Relaxed structures: Fd-3m ZnRh2O4(100) on Fm-3m LaP(100)

1 cell of ZnRh2O4(100) on 2 of LaP(100), with [01-1] along [001]; the film is strained by +0.6% and +0.6% in the plane and −0.7% along its normal. The learned potential PET-MAD placed the film on the substrate, for up to three pairs of terminations. DFT then relaxed up to 6 Å on each side of the interface, with the rest of the substrate held and the rest of the film rigid, and the same atoms of each slab alone.

The interface (16 La, 44 O, 16 P, 22 Rh and 11 Zn atoms), relaxed in r2SCAN+rVV10:
109
Lattice="4.2778 4.2778 0 -4.2778 4.2778 0 0 0 60.48" pbc="T T F"
P -0.001 0.009 7.079
La -2.137 2.151 7.13
La 2.141 2.151 7.13
P -0.001 4.287 7.079
P 2.133 2.144 10.041
P 2.133 6.421 10.041
La 0.003 0.008 10.073
La 0.003 4.286 10.073
P 0 0 13.053
La -2.139 2.139 13.053
La 2.139 2.139 13.053
P 0 4.278 13.053
La 0 0 16.078
P -2.139 2.139 16.078
P 2.139 2.139 16.078
La 0 4.278 16.078
P 0 0 19.103
La -2.139 2.139 19.103
La 2.139 2.139 19.103
P 0 4.278 19.103
La 0 0 22.128
P -2.139 2.139 22.128
P 2.139 2.139 22.128
La 0 4.278 22.128
P -0.017 4.154 25.047
La 2.069 6.458 25.017
La -1.994 6.437 25.218
P 0.054 0.124 25.348
P 2.982 4.786 27.069
P -1.391 5.934 27.972
La 0.461 3.532 28.186
La -3.372 3.407 28.852
Rh 3.048 5.506 29.208
O 0.705 1.385 29.379
O 1.048 5.348 29.403
Zn -2.067 6.37 30.373
Rh -1.182 3.074 31.252
O 2.975 5.364 31.277
O 1.016 7.356 31.257
O 0.901 3.251 31.423
Rh 0.95 5.295 31.39
O -1.073 5.153 31.465
Zn 4.192 4.209 32.433
O -1.106 3.279 33.413
O 0.848 5.211 33.435
O 1.031 1.121 33.538
O 2.981 3.075 33.533
Rh 0.933 3.168 33.469
Rh -1.197 5.295 33.481
Zn 2.008 6.397 34.527
O 1.015 3.086 35.511
O -1.299 5.411 35.512
Rh 0.927 1.04 35.58
Rh 3.066 3.178 35.58
O 3.153 5.225 35.649
O 0.839 7.55 35.65
Zn -0.142 4.247 36.637
O 0.832 0.953 37.624
O 3.159 3.269 37.624
Rh 3.065 5.319 37.692
Rh 0.927 7.459 37.692
O -1.307 3.092 37.762
O 1.02 5.408 37.762
Zn 1.997 2.111 38.748
O 2.979 5.411 39.736
O 1.015 7.364 39.735
Rh -1.212 3.178 39.804
Rh 0.927 5.317 39.804
O 0.839 3.273 39.874
O -1.125 5.225 39.873
Zn 4.136 4.247 40.861
O -1.119 3.269 41.848
O 0.832 5.231 41.848
Rh 0.927 3.181 41.916
Rh -1.213 5.319 41.916
O 1.02 1.13 41.986
O 2.971 3.092 41.987
Zn 1.997 6.388 42.972
Rh 0.927 1.04 44.029
O 1.015 3.086 43.959
Rh 3.066 3.178 44.028
O -1.299 5.411 43.96
O 3.153 5.225 44.097
O 0.839 7.55 44.098
Zn -0.142 4.247 45.085
O 0.832 0.953 46.072
O 3.159 3.269 46.072
Rh 3.065 5.319 46.141
Rh 0.927 7.459 46.141
O -1.307 3.092 46.211
O 1.02 5.408 46.21
Zn 1.987 2.121 47.201
Rh -1.213 3.18 48.244
O 2.96 5.42 48.177
O 1.012 7.364 48.179
O 0.828 3.284 48.303
O -1.104 5.215 48.296
Rh 0.919 5.315 48.255
Zn 4.006 4.152 49.274
O 2.893 3.018 50.33
O -1.165 3.251 50.265
O 0.764 5.197 50.325
O 0.974 1.075 50.376
Rh 0.899 3.128 50.4
Rh -1.31 5.305 50.354
Zn 1.704 6.567 51.259
O 0.921 2.704 52.268
Rh -3.035 5.179 52.366
O -2.949 3.376 52.701

The strained slab of Fd-3m ZnRh2O4(100) alone (44 O, 22 Rh and 11 Zn atoms), relaxed in r2SCAN+rVV10:
77
Lattice="4.2778 4.2778 0 -4.2778 4.2778 0 0 0 38.4" pbc="T T F"
O 0.317 2.177 7.392
Rh -1.502 2.066 7.674
O 0.955 6.031 7.786
Zn 1.444 2.455 8.82
O -1.585 1.765 9.648
Rh -1.54 3.759 9.724
Rh 0.625 5.978 9.651
O -3.536 3.682 9.782
O 0.526 3.917 9.791
O -1.433 5.857 9.75
Zn -0.401 0.55 10.796
O -1.46 3.998 11.749
Rh 0.58 3.885 11.813
O 0.476 5.921 11.754
Rh -1.557 6.018 11.808
O 0.668 1.835 11.876
O 2.612 3.784 11.887
Zn -2.654 2.813 12.856
Rh 0.57 1.753 13.921
O 0.658 3.8 13.851
Rh 2.709 3.892 13.92
O -1.656 6.124 13.852
O -1.482 1.661 13.989
O -3.796 3.986 13.991
Zn -0.499 4.961 14.977
O 0.475 1.667 15.964
Rh -1.57 1.755 16.033
Rh -3.708 3.895 16.033
O 2.802 3.982 15.964
O -1.664 3.806 16.103
O 0.663 6.122 16.102
Zn 1.64 2.824 17.088
O -1.656 1.847 18.077
O -3.62 3.8 18.076
Rh -1.569 3.892 18.145
Rh 0.57 6.031 18.145
O 0.482 3.986 18.215
O -1.482 5.938 18.214
Zn -0.499 0.683 19.201
O -1.476 3.982 20.189
O 0.475 5.944 20.189
O 0.663 1.844 20.326
O 2.614 3.806 20.327
Rh 0.57 3.895 20.257
Rh -1.57 6.033 20.257
Zn -2.638 2.824 21.313
O 0.658 3.8 22.3
O -1.656 6.124 22.301
O -1.482 1.661 22.438
Rh 0.57 1.753 22.369
Rh 2.709 3.892 22.369
O -3.796 3.986 22.439
Zn -0.499 4.961 23.426
O 0.475 1.667 24.413
O 2.802 3.982 24.413
Rh -1.57 1.755 24.481
Rh -3.708 3.895 24.481
O -1.664 3.806 24.551
O 0.663 6.122 24.551
Zn 1.63 2.835 25.542
O -1.674 1.855 26.518
O -3.622 3.8 26.52
Rh -1.57 3.893 26.585
O 0.471 3.998 26.644
O -1.461 5.928 26.637
Rh 0.562 6.029 26.596
Zn 3.649 4.866 27.615
O -1.522 3.964 28.606
O 0.617 1.789 28.717
O 2.536 3.732 28.671
Rh 0.542 3.842 28.74
O 0.407 5.911 28.666
Rh -1.667 6.019 28.695
Zn -2.931 3.003 29.6
O 0.565 3.418 30.609
Rh 0.886 1.615 30.707
O -3.306 4.09 31.041
